Relaxed crystal structures

Fe2TiGa (Fm-3m), relaxed in revTPSS:
{"group": "Fm-3m", "cell": {"a": 5.755}, "sites": [["Fe", "8c", 0.25, 0.25, 0.25], ["Ti", "4a", 0, 0, 0], ["Ga", "4b", 0.5, 0.5, 0.5]]}

Fe2TiIn (Fm-3m), relaxed in revTPSS:
{"group": "Fm-3m", "cell": {"a": 5.99}, "sites": [["Fe", "8c", 0.25, 0.25, 0.25], ["Ti", "4a", 0, 0, 0], ["In", "4b", 0.5, 0.5, 0.5]]}

Er9Fe10Ge10 (Immm), relaxed in r2SCAN:
{"group": "Immm", "cell": {"a": 5.443, "b": 13.316, "c": 14.059}, "sites": [["Er", "2a", 0, 0, 0], ["Er", "4g", 0, 0.2845, 0], ["Er", "4j", 0.5, 0, 0.306], ["Er", "8l", 0, 0.1465, 0.3662], ["Fe", "4j", 0.5, 0, 0.0919], ["Fe", "16o", 0.2446, 0.3578, 0.3449], ["Ge", "4f", 0.2478, 0.5, 0], ["Ge", "4h", 0, 0.3268, 0.5], ["Ge", "4i", 0, 0, 0.2141], ["Ge", "8l", 0, 0.2901, 0.2026]]}
